TlNaZn3O4 (Cm)

TlNaZn3O4 was built from KNaZn3O4 (Cm; itself a constructed crystal) by replacing K by Tl.

VASP relaxed the cell in r2SCAN, with PBE PAW potentials (O, Na_pv, Zn, Tl_d), a 520 eV cutoff, Gaussian smearing of 0.1 eV. That geometry also served for the hybrid HSE06 (VASP). A copy was also relaxed with PBEsol (VASP) and the machine-learned potential MACE-MPA-0.

Computing times, on virtual CPUs of a shared AMD EPYC server
Method | k-points | One run
r2SCAN (VASP) | 9×9×9 | not given
r2SCAN (GPAW) | 9×9×9 | 34 min on 8 CPUs
PBEsol (VASP) | 9×9×9 | not given
LAK (VASP) | 9×9×9 | not given
HSE06 (VASP) | 5×5×5 | not given
MACE-MPA-0 | n/a | 1.2 s on 1 CPU
One run is the wall time to compute the 9-atom cell from scratch, at fixed geometry with those k-points, plus any analysis of its bands, orbitals and charges, which differs between methods.

Spin-orbit coupling is left out of the properties listed below, though the crystal holds Tl.

The crystal is monoclinic (Cm). Its primitive cell in extended XYZ format, in Å:
9
Lattice="-3.421 0 0 1.7105 5.98 -0.0234 1.7105 0.1917 -6.0954" pbc="T T T"
O 1.711 4.865 -3.643
O 0 3.638 -1.176
O 0 2.609 -5.207
O -1.711 0.854 -1.93
Na 0 1.239 -3.417
Tl 0 0.093 -0.145
Zn 1.711 3.576 -5.063
Zn 0 4.927 -2.699
Zn -1.711 2.63 -1.143

Na has 4 O at 2.25 to 2.36 Å; Zn has 4 O at 1.92 to 2.22 Å.

At 0 K, MACE-MPA-0 finds no imaginary vibration in a supercell of 18 atoms.

Property | r2SCAN | HSE06 | PBEsol | MACE-MPA-0
Band gap (eV) | 2.32 | 3.20 | 1.93 | n/a
Formation energy (eV/atom) | −1.430 | n/a | −1.276 | −1.355
Volume per atom (Å³) | 13.85 | n/a | 13.81 | 14.65
Bulk modulus (GPa) | n/a | n/a | n/a | 68
Harmonic-mean electron mass (m_e) | 0.744 | n/a | 0.804 | n/a

In r2SCAN the gap is indirect; the valence edge is mainly O p and Zn d.